Relaxed crystal structures

Sc4CN3 (P4/mmm), relaxed in r2SCAN:
{"group": "P4/mmm", "cell": {"a": 3.211, "c": 9.106}, "sites": [["C", "1a", 0, 0, 0], ["Sc", "1c", 0.5, 0.5, 0], ["Sc", "2g", 0, 0, 0.2553], ["N", "2h", 0.5, 0.5, 0.2555], ["N", "1b", 0, 0, 0.5], ["Sc", "1d", 0.5, 0.5, 0.5]]}

Ta4CN3 (P-6m2), relaxed in r2SCAN:
{"group": "P-6m2", "cell": {"a": 2.963, "c": 11.5}, "sites": [["C", "1a", 0, 0, 0], ["N", "2g", 0, 0, 0.2527], ["N", "1b", 0, 0, 0.5], ["Ta", "2h", "1/3", "2/3", 0.1232], ["Ta", "2h", "1/3", "2/3", 0.375]]}

HfTa4N3 (R-3m), relaxed in r2SCAN:
{"group": "R-3m", "cell": {"a": 3.101, "c": 37.264}, "sites": [["Hf", "3a", 0, 0, 0], ["Ta", "6c", 0, 0, 0.2638], ["Ta", "6c", 0, 0, 0.1338], ["N", "6c", 0, 0, 0.369], ["N", "3b", 0, 0, 0.5]]}

MgTa4N3 (R-3m), relaxed in r2SCAN:
{"group": "R-3m", "cell": {"a": 3.054, "c": 37.273}, "sites": [["Mg", "3a", 0, 0, 0], ["Ta", "6c", 0, 0, 0.2645], ["Ta", "6c", 0, 0, 0.1324], ["N", "6c", 0, 0, 0.3691], ["N", "3b", 0, 0, 0.5]]}

LiTa4N3 (R-3m), relaxed in r2SCAN:
{"group": "R-3m", "cell": {"a": 3.077, "c": 36.808}, "sites": [["Li", "3a", 0, 0, 0], ["Ta", "6c", 0, 0, 0.2662], ["Ta", "6c", 0, 0, 0.1316], ["N", "6c", 0, 0, 0.372], ["N", "3b", 0, 0, 0.5]]}

LiTa4ON2 (R-3m), no spin, relaxed in r2SCAN:
{"group": "R-3m", "cell": {"a": 3.052, "c": 37.623}, "sites": [["Li", "3a", 0, 0, 0], ["Ta", "6c", 0, 0, 0.2676], ["Ta", "6c", 0, 0, 0.129], ["N", "6c", 0, 0, 0.371], ["O", "3b", 0, 0, 0.5]]}

MgNb4N3 (R-3m), relaxed in r2SCAN:
{"group": "R-3m", "cell": {"a": 3.081, "c": 37.304}, "sites": [["Mg", "3a", 0, 0, 0], ["Nb", "6c", 0, 0, 0.2651], ["Nb", "6c", 0, 0, 0.1332], ["N", "6c", 0, 0, 0.3689], ["N", "3b", 0, 0, 0.5]]}

Nb2N (P-3m1), no spin, relaxed in r2SCAN:
{"group": "P-3m1", "cell": {"a": 3.126, "c": 4.853}, "sites": [["N", "1a", 0, 0, 0], ["Nb", "2d", "1/3", "2/3", 0.2484]]}

Ta2N (P-3m1), no spin, relaxed in r2SCAN:
{"group": "P-3m1", "cell": {"a": 3.074, "c": 4.894}, "sites": [["N", "1a", 0, 0, 0], ["Ta", "2d", "1/3", "2/3", 0.2566]]}

CaTa4N3 (R-3m), relaxed in r2SCAN:
{"group": "R-3m", "cell": {"a": 3.106, "c": 38.37}, "sites": [["Ca", "3a", 0, 0, 0], ["Ta", "6c", 0, 0, 0.2607], ["Ta", "6c", 0, 0, 0.1342], ["N", "6c", 0, 0, 0.3753], ["N", "3b", 0, 0, 0.5]]}

MgTa4N3 (P-3), relaxed in r2SCAN:
{"group": "P-3", "cell": {"a": 5.242, "c": 12.614}, "sites": [["Mg", "1a", 0, 0, 0], ["Mg", "2d", "1/3", "2/3", 0.0012], ["N", "6g", 0.6642, -0.0029, 0.1055], ["Ta", "6g", 0.3328, 0.0093, 0.2054], ["N", "2d", "1/3", "2/3", 0.3055], ["Ta", "6g", 0.6672, 0.0011, 0.4015], ["N", "1b", 0, 0, 0.5]]}

MgTa4N3 (P63/mmc), relaxed in r2SCAN:
{"group": "P6_3/mmc", "cell": {"a": 3.025, "c": 25.519}, "sites": [["Mg", "2a", 0, 0, 0], ["N", "4f", "1/3", "2/3", 0.0522], ["Ta", "4f", "1/3", "2/3", 0.6007], ["Ta", "4e", 0, 0, 0.195], ["N", "2c", "1/3", "2/3", 0.25]]}

MgTa4N3 (P-1), relaxed in r2SCAN:
{"group": "P-1", "cell": {"a": 5.28, "b": 5.15, "c": 12.65, "alpha": 87.28, "beta": 92.16, "gamma": 118.72}, "sites": [["Mg", "1a", 0, 0, 0], ["Mg", "2i", 0.3297, 0.6618, 0.0003], ["N", "2i", 0.6732, 0.9905, 0.1055], ["N", "2i", 0.0061, 0.6574, 0.106], ["N", "2i", 0.338, 0.3291, 0.1052], ["Ta", "2i", 0.3464, -0.0082, 0.1965], ["Ta", "2i", 1.0055, 0.3108, 0.2091], ["Ta", "2i", 0.6813, 0.6454, 0.211], ["N", "2i", 0.3476, 0.6711, 0.3053], ["Ta", "2i", 0.6736, 0.029, 0.3952], ["Ta", "2i", 1.0196, 0.6933, 0.397], ["Ta", "2i", 0.3383, 0.3465, 0.4113], ["N", "1b", 0, 0, 0.5]]}
